Relaxed point defects in TiNiRh2 (P63/mmc)

Each is one defect in a periodic cell, named by the atoms that it adds and removes. Nearby atoms may have rearranged, and its site needn't be the most stable one. Unless it was free, the lattice is the bulk crystal's, which may come from another functional.

One Ti vacancy (Ni18Rh36Ti17, net moment 0.7 μB), relaxed in r2SCAN:
71
Lattice="-8.0119 -4.6256 0 8.0119 -4.6256 0 0 0 12.8608" pbc="T T T"
Rh -1.333 -8.457 1.113
Rh 1.333 -8.457 1.113
Rh -2.649 -6.178 1.113
Rh 2.649 -6.178 1.113
Rh -1.316 -3.868 1.113
Rh 1.316 -3.868 1.113
Rh -4.017 -3.848 1.116
Rh 4.017 -3.848 1.116
Rh 0 -1.555 1.116
Ti -2.671 -1.542 1.151
Ti 2.671 -1.542 1.151
Ni -3.952 -6.964 3.217
Ni 3.952 -6.964 3.217
Ni -1.317 -6.928 3.185
Ni 1.317 -6.928 3.185
Ni -5.346 -4.566 3.217
Ti -2.68 -4.62 3.213
Ni 0 -4.646 3.185
Ti 2.68 -4.62 3.213
Ni 5.346 -4.566 3.217
Ni -1.286 -2.347 3.217
Ni 1.286 -2.347 3.217
Ti 0 -0.011 3.213
Rh -1.341 -8.471 5.305
Rh 1.341 -8.471 5.305
Rh -2.665 -6.177 5.305
Ti 0 -6.168 5.31
Rh 2.665 -6.177 5.305
Rh -4.013 -3.85 5.315
Rh -1.325 -3.854 5.305
Rh 1.325 -3.854 5.305
Rh 4.013 -3.85 5.315
Rh 0 -1.551 5.315
Ti -2.671 -1.542 5.293
Ti 2.671 -1.542 5.293
Rh 0 -7.7 7.546
Rh -6.668 -5.396 7.541
Rh -4.009 -5.404 7.541
Rh -1.327 -5.401 7.546
Rh 1.327 -5.401 7.546
Rh 4.009 -5.404 7.541
Rh 6.668 -5.396 7.541
Rh -2.666 -3.077 7.541
Rh 2.666 -3.077 7.541
Ti -5.338 -3.086 7.573
Ti 0 -3.08 7.573
Ti 5.338 -3.086 7.573
Ni -5.335 -4.681 9.647
Ni 5.335 -4.681 9.647
Ni -3.955 -2.291 9.647
Ni -1.38 -2.28 9.647
Ni 1.38 -2.28 9.647
Ni 3.955 -2.291 9.647
Ti 0 -9.232 9.668
Ni -1.292 -6.914 9.651
Ni 1.292 -6.914 9.651
Ni 0 -4.675 9.651
Ti -2.654 -4.635 9.668
Ti 2.654 -4.635 9.668
Ti -5.335 -3.087 11.715
Ti 0 -3.077 11.715
Ti 5.335 -3.087 11.715
Rh 0 -7.687 11.768
Rh -6.665 -5.394 11.751
Rh -4.009 -5.408 11.751
Rh -1.316 -5.408 11.768
Rh 1.316 -5.408 11.768
Rh 4.009 -5.408 11.751
Rh 6.665 -5.394 11.751
Rh -2.662 -3.076 11.751
Rh 2.662 -3.076 11.751
